Relaxed point defects in LaBO3 (Pnma)

Each is one defect in a periodic cell, named by the atoms that it adds and removes. Nearby atoms may have rearranged, and its site needn't be the most stable one. Unless it was free, the lattice is the bulk crystal's, which may come from another functional.

One O vacancy (B16La16O47), relaxed in r2SCAN:
79
Lattice="0 -10.2315 0 5.8651 -5.1158 -8.2656 0 10.2315 16.5313" pbc="T T T"
La 4.442 -8.953 -4.816
La 4.445 -3.837 -4.833
O 3.502 -11.501 -4.739
O 3.502 -6.405 -4.739
O 5.363 -10.138 -2.66
O 5.363 -7.767 -2.66
O 5.369 -5.022 -2.671
O 5.369 -2.652 -2.671
B 2.462 -8.953 -2.129
B 2.481 -3.837 -2.14
B 5.389 -8.953 -1.966
B 5.397 -3.837 -1.975
O 2.437 -10.138 -1.433
O 2.437 -7.767 -1.433
O 2.473 -5.022 -1.445
O 2.473 -2.651 -1.445
La 4.385 -6.396 -0.678
La 4.385 -1.278 -0.678
O 5.313 -8.953 -0.599
O 5.326 -3.837 -0.607
O 0.552 -6.334 0.606
O 0.552 -1.339 0.606
La 1.527 -8.953 0.714
La 1.519 -3.837 0.684
O 3.456 -7.583 1.486
O 3.446 -5.212 1.478
O 3.446 -2.462 1.478
O 3.456 -0.09 1.486
B 0.486 -6.372 1.975
B 0.486 -1.301 1.975
B 3.43 -6.397 2.177
B 3.43 -1.277 2.177
O 0.513 -7.571 2.648
O 0.513 -0.102 2.648
O 0.522 -5.201 2.69
O 0.522 -2.473 2.69
La 4.447 -3.837 3.45
O 3.514 -6.394 3.545
O 3.514 -1.279 3.545
La 4.458 1.279 3.491
La 1.431 -6.391 4.836
O 2.377 -3.837 4.755
La 1.431 -1.283 4.836
O 2.388 1.279 4.761
O 5.366 -5.021 5.599
O 5.366 -2.652 5.599
O 5.397 0.113 5.704
O 5.397 2.445 5.704
B 2.446 -3.837 6.121
B 2.456 1.279 6.131
B 5.397 -3.837 6.297
B 5.422 1.279 6.451
O 2.418 -5.022 6.815
O 2.418 -2.652 6.815
O 2.407 0.09 6.821
O 2.407 2.467 6.821
La 4.36 -1.278 7.552
La 4.36 3.836 7.552
O 5.329 -3.837 7.663
O 0.574 -1.288 8.91
O 0.574 3.846 8.91
La 1.509 -3.837 8.985
La 1.516 1.279 8.98
O 3.441 -2.464 9.738
O 3.468 -0.09 9.725
O 3.468 2.648 9.725
O 3.441 5.022 9.738
B 0.496 -1.28 10.277
B 0.496 3.838 10.277
B 3.429 -1.275 10.425
B 3.429 3.833 10.425
O 0.514 -2.463 10.978
O 0.527 -0.092 10.963
O 0.527 2.65 10.963
O 0.514 5.021 10.978
O 2.383 1.279 13.037
O 2.391 6.395 13.026
La 1.445 -1.285 13.129
La 1.445 3.843 13.129
